Relaxed point defects in Ag2GeTe2S (Cmc21)

Each is one defect in a periodic cell, named by the atoms that it adds and removes. Nearby atoms may have rearranged, and its site needn't be the most stable one. Unless it was free, the lattice is the bulk crystal's, which may come from another functional.

One Ag vacancy (Ag23Ge12S12Te24), relaxed in r2SCAN+rVV10:
71
Lattice="13.1022 0 0 0 0 13.648 -19.6534 -11.0274 -20.4719" pbc="T T T"
S -13.127 -10.052 -18.084
S -6.503 -8.281 -14.694
Te -15.291 -8.818 -14.371
Te -10.928 -8.888 -14.344
Ag -4.808 -9.917 -13.754
Ge -13.133 -9.999 -13.675
Ag -8.189 -9.79 -13.566
S -13.141 -10.023 -11.239
S -6.47 -6.278 -11.231
Te -4.474 -9.684 -11.039
Te -8.672 -9.503 -10.886
Te -2.121 -6.087 -10.92
Te 2.12 -6.002 -10.944
Ge -6.492 -8.362 -10.191
Ag -15.055 -8.759 -10.135
Ag -11.349 -8.623 -10.121
S -6.099 -8.301 -7.897
S -0.063 -4.795 -7.832
Te -8.693 -5.199 -7.53
Te -4.422 -4.908 -7.484
Te -15.439 -9.017 -7.43
Te -10.907 -9.002 -7.44
Ag -2.006 -6.302 -7.003
Ge -13.166 -9.984 -6.887
Ge -6.482 -6.286 -6.886
Ag 1.786 -6.312 -6.924
Ag -6.599 -10.439 -6.307
S -0.032 -2.72 -4.455
Te -4.529 -9.567 -4.397
Te -8.631 -9.441 -4.443
S -6.482 -6.252 -4.431
Te -2.115 -6.06 -4.213
Te 2.133 -6.022 -4.174
Te 4.38 -2.264 -4.099
Ag -8.416 -4.944 -3.459
Ag -4.572 -4.875 -3.487
Ge -0.01 -4.833 -3.482
Ag -15.033 -8.729 -3.439
Ag -11.253 -8.69 -3.407
Ge -6.553 -8.33 -3.437
S -0.019 -4.8 -1.042
S 6.504 -1.077 -1.003
Te -8.704 -5.084 -0.718
Te -4.398 -4.978 -0.732
Te 2.007 -1.259 -0.602
Te -2.006 -1.235 -0.622
Ge -6.518 -6.198 -0.001
Ag -1.916 -6.156 -0.015
Ag 1.84 -6.223 -0.034
Ge -0.01 -2.731 -0.037
Ag 4.562 -2.403 -0.033
Ag 8.504 -2.295 -0.025
S -0.07 -2.737 2.385
Te 4.387 -2.284 2.722
Te 8.726 -2.222 2.719
Ag 1.74 -1.146 3.305
Ag 11.314 -1.002 3.29
Ag -8.391 -4.947 3.394
Ag -4.597 -4.885 3.418
Ge -0.022 -4.813 3.397
Ge 6.541 -1.098 3.382
S 6.511 -1.062 5.821
Te 2.132 -1.526 6.017
Te -2.063 -1.351 6.028
Ge -0.01 -2.679 6.772
Ag 4.696 -2.532 6.824
Ag 8.481 -2.233 6.878
Te 8.758 -2.169 9.603
Ge 6.539 -1.085 10.236
Ag 1.741 -1.261 10.316
Ag -1.681 -1.114 10.295
